Relaxed structures from a DFT study of Al on Si's site next to Al on Si's site in Si (Fd-3m)

They can include metastable forms and reference structures, such as a clean host or a free molecule. Learned potentials proposed many of the starting structures, and made any amorphous part.

A periodic cell (Al2Si254), relaxed in DD-r2SCAN (8.5% exact exchange):
256
Lattice="-10.8755 10.8755 10.8755 10.8755 -10.8755 10.8755 10.8755 10.8755 -10.8755" pbc="T T T"
Si 9.516 9.518 -9.516
Si 10.881 8.164 -8.157
Si 9.525 6.809 -6.798
Si 6.797 14.948 -6.794
Si 5.439 5.443 -5.436
Si 8.146 8.158 -5.449
Si 8.156 13.59 -5.438
Si 5.44 16.284 -5.41
Si 4.083 4.084 -4.072
Si 9.519 4.08 -4.076
Si 6.795 6.801 -4.077
Si 12.231 6.796 -4.083
Si 9.497 9.518 -4.096
Si 6.784 12.234 -4.088
Si 4.076 14.935 -4.06
Si 5.439 2.72 -2.713
Si 16.315 2.724 -2.717
Si 2.716 5.44 -2.716
Si 8.152 5.436 -2.72
Si 13.588 5.432 -2.724
Si 5.434 8.158 -2.718
Si 10.848 8.153 -2.748
Si 2.717 10.873 -2.718
Si 8.137 10.874 -2.737
Si 5.435 13.582 -2.708
Si 2.719 16.295 -2.7
Si 4.076 1.36 -1.358
Si 14.955 1.361 -1.36
Si 6.795 4.079 -1.355
Si 12.231 4.073 -1.36
Si 4.077 6.798 -1.358
Si 9.51 6.794 -1.362
Si 14.929 6.8 -1.355
Si 6.793 9.516 -1.36
Si 12.191 9.517 -1.401
Si 4.076 12.227 -1.352
Si 9.486 12.239 -1.386
Si 6.792 14.955 -1.358
Si 9.525 1.358 -1.347
Si 1.359 14.944 -1.347
Si 10.881 -0.001 0.008
Si 16.312 0.001 0.001
Si 2.715 2.72 -0.001
Si 8.146 2.707 0.002
Si 13.595 2.718 0
Si 5.434 5.438 0.002
Si 10.848 5.408 -0.003
Si 13.469 8.125 -0.031
Si 2.717 8.157 0.001
Si 8.152 8.154 -0.002
Si 0 10.874 0
Si 5.437 10.873 0.004
Si 10.832 10.874 -0.043
Si 2.719 13.588 0.008
Si 8.15 13.596 -0.002
Si 0.011 16.323 0.002
Si 4.077 -1.36 1.36
Si 9.516 -1.36 1.362
Si 14.953 -1.359 1.36
Si 1.358 1.359 1.359
Si 6.789 1.352 1.361
Si 12.237 1.36 1.363
Si 17.673 1.361 1.357
Si -1.358 4.076 1.359
Si 4.075 4.078 1.359
Si 9.497 4.06 1.362
Si 14.95 4.077 1.363
Si 1.357 6.796 1.357
Si 6.793 6.796 1.36
Si 12.191 6.755 1.361
Si -1.359 9.519 1.363
Si 4.077 9.516 1.36
Si 9.511 9.514 1.357
Si 1.358 12.232 1.363
Si 6.795 12.236 1.361
Si -1.342 14.972 1.362
Si 4.078 14.953 1.362
Si 1.366 17.68 1.361
Si 5.437 -2.719 2.721
Si 10.873 -2.72 2.722
Si 2.718 0 2.719
Si 8.155 -0.002 2.72
Si 13.593 0 2.72
Si 19.03 0.001 2.717
Si 0 2.718 2.719
Si 5.429 2.712 2.718
Si 10.873 2.716 2.72
Si 16.313 2.718 2.718
Si -2.714 5.432 2.725
Si 2.717 5.438 2.717
Si 8.137 5.419 2.718
Si 13.591 5.434 2.722
Si 10.832 8.113 2.718
Si 0 8.156 2.718
Si 5.437 8.16 2.717
Si -2.716 10.878 2.722
Si 2.718 10.876 2.72
Si 8.154 10.873 2.717
Si 0.002 13.595 2.72
Si 5.438 13.596 2.722
Si -2.702 16.332 2.718
Si 2.72 16.314 2.72
Si 4.08 -4.08 4.08
Si 9.516 -4.083 4.082
Si 14.951 -4.078 4.08
Si 1.362 -1.357 4.079
Si 6.797 -1.362 4.08
Si 12.234 -1.361 4.079
Si 17.665 -1.358 4.071
Si -1.36 1.358 4.077
Si 4.074 1.356 4.079
Si 9.515 1.357 4.078
Si 14.95 1.36 4.075
Si 1.359 4.078 4.077
Si 6.784 4.068 4.078
Si 12.231 4.075 4.082
Si -1.355 6.796 4.082
Si 4.076 6.804 4.071
Si 9.486 6.77 4.083
Si 14.952 6.755 4.122
Si 12.202 9.391 4.11
Si -4.037 9.517 4.122
Si 1.358 9.519 4.076
Si 6.795 9.517 4.08
Si -1.358 12.238 4.082
Si 4.078 12.235 4.079
Si -4.053 14.983 4.083
Si 1.361 14.953 4.078
Si 5.439 -5.436 5.443
Si 2.719 -2.72 5.438
Si 8.154 -2.722 5.443
Si 13.591 -2.72 5.44
Si -0.002 0 5.436
Si 5.438 -0.001 5.438
Si 10.875 0 5.437
Si 16.304 -0.001 5.431
Si 2.718 2.72 5.436
Si 8.156 2.718 5.435
Si 13.593 2.716 5.439
Si 0.003 5.437 5.437
Si 5.435 5.448 5.426
Si 10.871 5.433 5.442
Si 2.719 8.164 5.432
Si 8.15 8.154 5.44
Si 0.002 10.876 5.439
Si 5.438 10.878 5.44
Si 10.878 10.852 5.435
Si -2.716 13.598 5.442
Si 2.718 13.593 5.437
Si 0 16.313 5.435
Si 13.594 8.113 5.481
Si -2.691 8.153 5.465
Si -5.396 10.874 5.481
Si 6.789 -4.072 6.81
Si 12.231 -4.083 6.796
Si 4.074 -1.357 6.797
Si 9.517 -1.361 6.795
Si 14.95 -1.36 6.797
Si 1.356 1.362 6.795
Si 6.797 1.362 6.792
Si 12.235 1.357 6.797
Si -1.362 4.08 6.794
Si 4.076 4.096 6.779
Si 9.514 4.075 6.799
Si -4.076 6.794 6.802
Si 1.359 6.809 6.788
Si 6.792 6.798 6.799
Si 12.23 6.77 6.827
Si -6.796 9.514 6.802
Si -1.342 9.518 6.816
Si 4.078 9.518 6.797
Si 9.509 9.51 6.803
Si -4.053 12.239 6.827
Si 1.36 12.234 6.797
Si 6.801 12.238 6.796
Si 4.078 14.951 6.795
Si 5.44 2.746 8.128
Si 2.719 5.456 8.139
Si 8.153 -5.436 8.159
Si 5.424 -2.706 8.174
Si 10.87 -2.722 8.159
Si 2.715 0.002 8.153
Si 8.161 0.006 8.152
Si -0.004 2.722 8.153
Si 10.878 2.718 8.157
Si -2.719 5.436 8.161
Si 8.157 5.441 8.156
Si -5.436 8.154 8.16
Si 0.011 8.158 8.167
Si 5.436 8.159 8.158
Si 10.873 8.154 8.163
Si -8.155 10.873 8.159
Si -2.702 10.874 8.176
Si 2.72 10.876 8.158
Si 8.153 10.877 8.16
Si 0 13.59 8.157
Si 9.516 -9.513 9.512
Si 6.789 -6.785 9.523
Si 12.231 -6.799 9.512
Si 9.503 -4.072 9.523
Si 12.233 -1.362 9.515
Si 6.793 -1.336 9.52
Si 4.076 1.403 9.474
Si 9.521 1.362 9.515
Si 1.355 4.107 9.49
Si 6.799 4.083 9.513
Si -6.798 6.796 9.519
Si -1.361 6.801 9.518
Si 4.077 6.8 9.516
Si 9.514 6.798 9.521
Si -9.518 9.517 9.518
Si -4.078 9.516 9.519
Si 1.366 9.517 9.524
Si 6.795 9.516 9.518
Si 5.468 0.124 10.845
Si 2.719 2.761 10.833
Si 10.873 -10.873 10.875
Si 8.154 -8.152 10.873
Si 5.424 -5.421 10.889
Si 10.87 -5.436 10.873
Si 8.138 -2.706 10.889
Si 8.185 2.746 10.872
Si -5.44 5.438 10.878
Si -0.002 5.443 10.873
Si 5.439 5.441 10.874
Si -8.155 8.16 10.876
Si -2.72 8.158 10.878
Si 2.72 8.156 10.88
Si 8.155 8.159 10.877
Si -5.442 10.873 10.876
Al 4.243 -1.526 12.07
Si 1.327 1.391 12.111
Si 6.838 1.403 12.237
Si -1.366 4.084 12.23
Si 4.08 4.082 12.233
Si -4.081 6.798 12.236
Si 1.357 6.798 12.237
Si 6.797 6.8 12.235
Si 6.793 -4.075 12.259
Si 0.002 2.716 13.572
Si 5.48 2.761 13.594
Si -2.722 5.44 13.596
Si 2.721 5.439 13.592
Si 5.433 8.156 13.592
Si 5.468 -2.751 13.719
Al 2.552 0.166 13.761
Si -1.343 1.347 14.942
Si 1.371 4.061 14.942
Si 4.202 1.391 14.986
Si -4.075 4.077 14.957
Si -2.708 2.712 16.307
Si 2.741 2.716 16.311
Si 0.006 5.426 16.307
Si 1.371 1.347 17.656
Si -1.358 4.076 17.671
Si 0.006 2.712 19.021

A periodic cell (Al2Si254, charge -1, net moment 1 μB), relaxed in DD-r2SCAN (8.5% exact exchange):
256
Lattice="-10.8755 10.8755 10.8755 10.8755 -10.8755 10.8755 10.8755 10.8755 -10.8755" pbc="T T T"
Si 9.516 9.518 -9.517
Si 10.881 8.163 -8.157
Si 9.523 6.807 -6.798
Si 5.438 5.44 -5.435
Si 10.876 5.438 -5.439
Si 8.147 8.158 -5.447
Si 8.155 13.592 -5.439
Si 5.435 16.292 -5.418
Si 4.075 4.091 -4.065
Si 9.517 4.079 -4.078
Si 6.795 6.799 -4.078
Si 12.232 6.795 -4.08
Si 9.5 9.516 -4.092
Si 6.786 12.234 -4.086
Si 4.077 14.939 -4.063
Si 5.439 2.721 -2.716
Si 10.876 2.717 -2.718
Si 16.315 2.722 -2.718
Si 2.718 5.447 -2.709
Si 8.154 5.438 -2.718
Si 13.595 5.425 -2.731
Si 5.436 8.158 -2.717
Si 10.855 8.158 -2.739
Si 2.717 10.874 -2.718
Si 8.141 10.876 -2.733
Si 5.435 13.585 -2.71
Si 2.717 16.298 -2.704
Si 4.076 1.36 -1.361
Si 14.954 1.362 -1.359
Si 6.795 4.078 -1.357
Si 12.232 4.076 -1.361
Si 4.076 6.803 -1.353
Si 9.514 6.795 -1.361
Si 14.927 6.791 -1.365
Si 6.796 9.516 -1.359
Si 12.204 9.51 -1.383
Si 4.077 12.228 -1.353
Si 9.494 12.234 -1.378
Si 6.794 14.954 -1.358
Si 9.523 1.358 -1.349
Si 1.36 14.946 -1.349
Si 10.881 -0.001 0.007
Si 16.309 0.001 0.004
Si 2.716 2.719 -0.002
Si 8.147 2.709 0.002
Si 13.595 2.721 0
Si 5.436 5.439 0.002
Si 10.855 5.417 0.002
Si 13.514 8.119 -0.037
Si 2.716 8.16 0.004
Si 8.158 8.157 0.001
Si 5.438 10.873 0.004
Si 10.85 10.882 -0.03
Si 2.718 13.588 0.007
Si 0.008 16.321 0.002
Si 4.076 -1.359 1.36
Si 9.516 -1.36 1.362
Si 14.952 -1.36 1.361
Si 1.361 1.356 1.359
Si 6.79 1.353 1.361
Si 12.237 1.361 1.362
Si 17.672 1.362 1.359
Si -1.352 4.069 1.361
Si 4.076 4.078 1.359
Si 9.5 4.064 1.36
Si 14.951 4.083 1.361
Si 1.356 6.797 1.359
Si 6.796 6.797 1.36
Si 12.204 6.773 1.354
Si 4.077 9.517 1.361
Si 9.52 9.515 1.359
Si 1.356 12.232 1.362
Si 6.798 12.235 1.361
Si -1.346 14.969 1.36
Si 4.078 14.953 1.362
Si 1.365 17.679 1.36
Si 5.433 -2.716 2.721
Si 10.874 -2.721 2.721
Si 2.719 -0.001 2.72
Si 8.155 -0.002 2.72
Si 13.594 0 2.719
Si 19.03 0.001 2.718
Si 0.005 2.713 2.718
Si 5.43 2.713 2.719
Si 10.874 2.719 2.72
Si 16.312 2.721 2.718
Si -2.707 5.425 2.718
Si 2.717 5.438 2.718
Si 8.141 5.423 2.72
Si 13.593 5.443 2.72
Si 10.85 8.127 2.725
Si -0.004 8.156 2.718
Si 5.439 8.16 2.717
Si 2.717 10.875 2.719
Si 8.159 10.874 2.718
Si -0.001 13.595 2.72
Si 5.439 13.595 2.721
Si -2.705 16.328 2.72
Si 2.719 16.314 2.72
Si 4.079 -4.079 4.081
Si 9.515 -4.082 4.081
Si 14.951 -4.081 4.079
Si 1.362 -1.357 4.081
Si 6.797 -1.361 4.081
Si 12.237 -1.361 4.076
Si 17.666 -1.359 4.072
Si -1.359 1.358 4.078
Si 4.075 1.356 4.081
Si 9.516 1.359 4.077
Si 14.951 1.361 4.075
Si -4.077 4.076 4.081
Si 1.36 4.077 4.078
Si 6.786 4.07 4.078
Si 12.234 4.081 4.078
Si -1.359 6.795 4.081
Si 4.077 6.803 4.072
Si 9.494 6.778 4.078
Si 14.959 6.773 4.109
Si 12.196 9.437 4.116
Si -4.055 9.51 4.109
Si 1.356 9.518 4.076
Si 6.798 9.517 4.079
Si -1.363 12.234 4.078
Si 4.078 12.232 4.076
Si -4.06 14.975 4.078
Si 1.359 14.952 4.077
Si 5.439 -5.438 5.442
Si 2.719 -2.719 5.441
Si 8.155 -2.722 5.442
Si 13.592 -2.721 5.439
Si -0.001 0 5.438
Si 5.437 -0.001 5.441
Si 10.88 -0.001 5.432
Si 16.305 -0.001 5.432
Si 2.717 2.719 5.438
Si 8.155 2.718 5.436
Si 13.593 2.719 5.438
Si 0.001 5.438 5.437
Si 5.435 5.446 5.429
Si 10.872 5.436 5.44
Si 2.718 8.164 5.432
Si 8.154 8.155 5.44
Si -0.001 10.876 5.439
Si 5.439 10.877 5.439
Si 10.868 10.85 5.445
Si -2.719 13.596 5.44
Si 2.719 13.589 5.433
Si 13.587 8.127 5.463
Si -2.699 8.158 5.457
Si -5.409 10.882 5.463
Si 9.516 -6.798 6.797
Si 6.79 -4.072 6.808
Si 12.231 -4.082 6.798
Si 4.076 -1.358 6.802
Si 9.524 -1.359 6.789
Si 14.951 -1.36 6.797
Si 1.359 1.359 6.8
Si 6.798 1.361 6.796
Si 12.235 1.359 6.796
Si -1.361 4.079 6.796
Si 4.077 4.093 6.783
Si 9.515 4.077 6.798
Si -4.078 6.795 6.799
Si 1.36 6.807 6.79
Si 6.794 6.798 6.798
Si 12.235 6.778 6.819
Si -1.346 9.516 6.813
Si 4.078 9.518 6.797
Si 9.502 9.518 6.811
Si -4.06 12.234 6.819
Si 1.359 12.234 6.796
Si 6.799 12.238 6.798
Si 4.077 14.945 6.789
Si 8.168 -0.002 8.144
Si 5.435 2.738 8.136
Si 2.717 5.452 8.142
Si 8.154 -5.437 8.158
Si 5.429 -2.712 8.173
Si 10.871 -2.721 8.157
Si 2.717 0.001 8.162
Si -0.003 2.721 8.156
Si 10.876 2.718 8.157
Si -2.72 5.438 8.159
Si 8.156 5.439 8.157
Si -5.439 8.157 8.155
Si 0.009 8.158 8.165
Si 5.435 8.157 8.159
Si 10.872 8.155 8.159
Si -2.705 10.876 8.172
Si 2.719 10.877 8.158
Si 8.146 10.875 8.166
Si 9.515 -9.514 9.513
Si 6.79 -6.787 9.523
Si 12.231 -6.797 9.513
Si 9.505 -4.072 9.523
Si 12.232 -1.361 9.516
Si 6.802 -1.334 9.511
Si 4.083 1.389 9.492
Si 9.517 1.361 9.515
Si 1.36 4.099 9.498
Si 6.798 4.08 9.515
Si -6.798 6.797 9.517
Si -1.36 6.799 9.518
Si 4.078 6.797 9.516
Si 9.515 6.798 9.519
Si -4.079 9.516 9.517
Si 1.365 9.517 9.523
Si 6.79 9.517 9.523
Si 5.474 0.079 10.839
Si 2.712 2.743 10.846
Si 10.874 -10.874 10.874
Si 8.155 -8.153 10.873
Si 5.429 -5.422 10.883
Si 10.871 -5.438 10.873
Si 8.139 -2.712 10.883
Si 10.872 -0.001 10.876
Si -2.722 2.721 10.874
Si 8.176 2.738 10.878
Si -5.44 5.439 10.877
Si -0.003 5.44 10.874
Si 5.436 5.435 10.877
Si -8.156 8.16 10.874
Si -2.721 8.158 10.877
Si 2.72 8.155 10.879
Si 8.154 8.157 10.877
Si -5.442 10.873 10.874
Al 4.16 -1.443 12.152
Si 9.511 -1.358 12.237
Si 1.321 1.397 12.156
Si 6.82 1.389 12.229
Si -1.374 4.091 12.237
Si 4.078 4.073 12.235
Si -4.085 6.803 12.236
Si 1.358 6.795 12.237
Si 6.796 6.797 12.235
Si 6.802 -4.084 12.261
Si 8.151 0.001 13.596
Si -0.008 2.725 13.569
Si 5.467 2.743 13.601
Si -2.729 5.447 13.594
Si 2.719 5.434 13.594
Si 5.433 8.155 13.593
Si 5.474 -2.756 13.674
Al 2.634 0.084 13.679
Si -1.344 1.352 14.947
Si 1.366 4.062 14.947
Si 4.156 1.397 14.992
Si -4.076 4.078 14.957
Si -2.71 2.713 16.308
Si 2.743 2.725 16.32
Si 0.005 5.428 16.308
Si 4.078 -1.36 17.668
Si 1.366 1.352 17.657
Si 2.719 -0.001 19.029
Si 0.005 2.713 19.022
Si 1.358 -1.358 20.39

A periodic cell (Al2Si254, charge -2), relaxed in DD-r2SCAN (8.5% exact exchange):
256
Lattice="-10.8755 10.8755 10.8755 10.8755 -10.8755 10.8755 10.8755 10.8755 -10.8755" pbc="T T T"
Si 9.516 9.517 -9.517
Si 10.88 8.162 -8.156
Si 8.156 10.876 -8.157
Si 9.521 6.804 -6.799
Si 5.439 5.436 -5.435
Si 10.876 5.439 -5.438
Si 8.15 8.158 -5.444
Si 5.429 16.304 -5.428
Si 4.07 4.103 -4.054
Si 6.795 6.797 -4.079
Si 12.233 6.795 -4.076
Si 4.077 9.515 -4.078
Si 9.505 9.514 -4.087
Si 6.79 12.233 -4.084
Si 4.08 14.945 -4.068
Si 5.439 2.721 -2.721
Si 10.876 2.719 -2.717
Si 16.314 2.72 -2.72
Si 8.157 5.439 -2.717
Si 13.601 5.413 -2.743
Si 2.721 5.456 -2.7
Si 5.439 8.159 -2.716
Si 10.865 8.165 -2.728
Si 2.718 10.875 -2.718
Si 8.147 10.878 -2.729
Si 5.436 13.588 -2.713
Si 2.716 16.303 -2.709
Si 9.521 1.358 -1.353
Si 14.952 1.362 -1.358
Si 6.795 4.077 -1.359
Si 12.233 4.081 -1.362
Si 9.518 6.797 -1.359
Si 14.93 6.774 -1.382
Si 6.8 9.515 -1.359
Si 12.223 9.502 -1.362
Si 4.078 12.23 -1.354
Si 9.506 12.227 -1.369
Si 1.36 14.948 -1.353
Si 4.077 6.81 -1.347
Si 10.88 0.001 0.006
Si 16.305 0.002 0.008
Si 2.719 2.718 -0.003
Si 8.15 2.712 0.002
Si 13.595 2.724 0.001
Si 5.439 5.44 0.002
Si 10.865 5.428 0.008
Si 13.569 8.112 -0.045
Si 2.717 8.164 0.008
Si 8.164 8.161 0.004
Si 5.441 10.874 0.003
Si 2.718 13.589 0.006
Si 0.006 16.319 0.002
Si 12.223 6.794 1.345
Si 4.075 -1.357 1.358
Si 9.516 -1.36 1.36
Si 14.951 -1.361 1.362
Si 1.366 1.352 1.358
Si 6.791 1.354 1.359
Si 12.237 1.363 1.361
Si 17.671 1.362 1.361
Si -1.341 4.06 1.362
Si 4.077 4.078 1.359
Si 9.505 4.069 1.357
Si 14.953 4.087 1.36
Si 1.356 6.798 1.361
Si 6.8 6.798 1.359
Si 4.079 9.518 1.362
Si 9.53 9.518 1.361
Si 1.355 12.232 1.361
Si 6.802 12.235 1.361
Si -1.351 14.964 1.358
Si 4.079 14.953 1.36
Si 1.364 17.678 1.359
Si 5.43 -2.712 2.721
Si 2.721 -0.002 2.721
Si 8.156 -0.001 2.72
Si 13.596 0.001 2.717
Si 0.012 2.706 2.719
Si 5.432 2.714 2.72
Si 10.876 2.722 2.72
Si 16.312 2.724 2.718
Si -2.695 5.413 2.712
Si 2.718 5.438 2.718
Si 8.147 5.427 2.721
Si 13.596 5.453 2.717
Si 10.872 8.146 2.733
Si -0.006 8.157 2.718
Si 5.441 8.159 2.718
Si 2.717 10.873 2.717
Si 8.165 10.875 2.719
Si -0.004 13.594 2.72
Si 5.44 13.594 2.718
Si -2.709 16.323 2.721
Si 2.719 16.314 2.72
Si 4.077 -4.078 4.082
Si 9.514 -4.079 4.08
Si 1.362 -1.358 4.082
Si 6.796 -1.358 4.081
Si 12.242 -1.361 4.071
Si 17.667 -1.36 4.073
Si -1.358 1.358 4.08
Si 4.076 1.357 4.082
Si 9.518 1.361 4.077
Si 14.952 1.363 4.076
Si -4.077 4.081 4.08
Si 1.361 4.076 4.08
Si 6.79 4.073 4.077
Si 12.239 4.086 4.074
Si -1.362 6.795 4.08
Si 4.078 6.802 4.073
Si 9.506 6.788 4.07
Si -4.076 9.502 4.09
Si 1.355 9.517 4.076
Si 6.802 9.517 4.078
Si 12.19 9.491 4.123
Si -1.368 12.231 4.074
Si 4.079 12.228 4.071
Si -4.069 14.963 4.07
Si 1.358 14.952 4.077
Si 5.438 -5.439 5.439
Si 2.719 -2.718 5.444
Si 8.158 -2.72 5.439
Si 13.595 -2.722 5.437
Si 0 0.001 5.441
Si 5.437 -0.001 5.444
Si 10.888 0 5.425
Si 16.307 0.001 5.433
Si -2.721 2.719 5.437
Si 2.718 2.718 5.441
Si 8.155 2.718 5.438
Si 13.593 2.722 5.437
Si -0.001 5.439 5.437
Si 5.436 5.444 5.431
Si 10.875 5.44 5.438
Si 13.58 8.146 5.441
Si -2.71 8.165 5.448
Si 2.718 8.162 5.433
Si 8.158 8.155 5.44
Si -5.427 10.89 5.441
Si -0.004 10.876 5.437
Si 5.44 10.875 5.437
Si -2.722 13.595 5.438
Si 2.719 13.582 5.425
Si 10.852 10.852 5.461
Si 9.516 -6.798 6.797
Si 6.792 -4.074 6.803
Si 12.233 -4.079 6.799
Si 4.078 -1.359 6.806
Si 9.534 -1.357 6.779
Si 1.363 1.355 6.805
Si 6.799 1.361 6.8
Si 12.236 1.361 6.795
Si -1.359 4.077 6.798
Si 4.08 4.089 6.788
Si 9.517 4.079 6.796
Si -4.079 6.797 6.795
Si 1.36 6.804 6.792
Si 6.797 6.798 6.796
Si 12.243 6.788 6.807
Si -1.351 9.514 6.808
Si 4.079 9.517 6.797
Si 9.491 9.523 6.822
Si -4.069 12.227 6.807
Si 1.358 12.233 6.795
Si 6.797 12.236 6.799
Si 4.075 14.935 6.779
Si -1.361 14.952 6.796
Si 8.181 -0.007 8.132
Si 5.429 2.728 8.147
Si 2.716 5.447 8.146
Si -5.442 8.161 8.149
Si 8.156 -5.437 8.157
Si 5.436 -2.718 8.169
Si 10.874 -2.72 8.155
Si 2.72 -0.002 8.172
Si -0.001 2.719 8.159
Si 10.875 2.718 8.158
Si -2.721 5.439 8.156
Si 8.155 5.437 8.158
Si 0.006 8.158 8.163
Si 5.435 8.155 8.159
Si 10.873 8.155 8.155
Si -2.709 10.878 8.166
Si 2.719 10.876 8.157
Si 8.137 10.873 8.176
Si 9.514 -9.515 9.516
Si 6.792 -6.792 9.521
Si 12.233 -6.796 9.516
Si 9.51 -4.074 9.521
Si 12.232 -1.358 9.517
Si 6.82 -1.336 9.493
Si 4.092 1.371 9.513
Si 9.513 1.361 9.514
Si -4.079 4.077 9.518
Si 1.367 4.088 9.507
Si 6.797 4.076 9.516
Si -6.797 6.798 9.513
Si -1.359 6.797 9.518
Si 4.078 6.794 9.517
Si 9.517 6.798 9.516
Si -4.08 9.515 9.513
Si 1.364 9.516 9.522
Si 6.784 9.517 9.529
Si -6.799 12.235 9.511
Si 5.482 0.025 10.831
Si 8.158 -8.156 10.875
Si 5.436 -5.425 10.877
Si 10.874 -5.439 10.875
Si 8.144 -2.718 10.877
Si -0.004 0.014 10.865
Si 10.869 -0.001 10.876
Si -2.717 2.721 10.874
Si 2.704 2.722 10.865
Si 8.166 2.728 10.884
Si -5.44 5.44 10.874
Si -0.003 5.436 10.874
Si 5.433 5.43 10.88
Si -8.156 8.159 10.872
Si -2.722 8.159 10.874
Si 2.72 8.153 10.879
Si 8.154 8.155 10.878
Si -5.441 10.874 10.872
Al 4.11 -1.391 12.203
Si 9.507 -1.359 12.235
Si 1.314 1.404 12.211
Si 6.8 1.371 12.221
Si -1.384 4.103 12.243
Si 4.076 4.064 12.237
Si -4.092 6.81 12.236
Si 1.359 6.792 12.236
Si 6.796 6.794 12.235
Si 6.82 -4.101 12.259
Si 5.482 -2.764 13.619
Al 2.687 0.032 13.626
Si 8.141 -0.002 13.593
Si -0.024 2.742 13.571
Si 5.448 2.722 13.609
Si 2.718 5.429 13.595
Si -2.738 5.456 13.592
Si 0 8.154 13.594
Si 5.434 8.153 13.593
Si 4.092 -4.081 14.965
Si -1.348 1.358 14.953
Si 4.102 1.404 14.999
Si -4.078 4.08 14.955
Si 1.36 4.066 14.953
Si 4.077 6.792 14.954
Si -2.714 2.714 16.309
Si 2.742 2.742 16.337
Si 0.004 5.432 16.309
Si 4.076 -1.358 17.658
Si 1.36 1.358 17.661
Si 2.718 0 19.024
Si 0.004 2.714 19.027
Si 1.359 -1.358 20.386
Si 0 -0.001 21.748
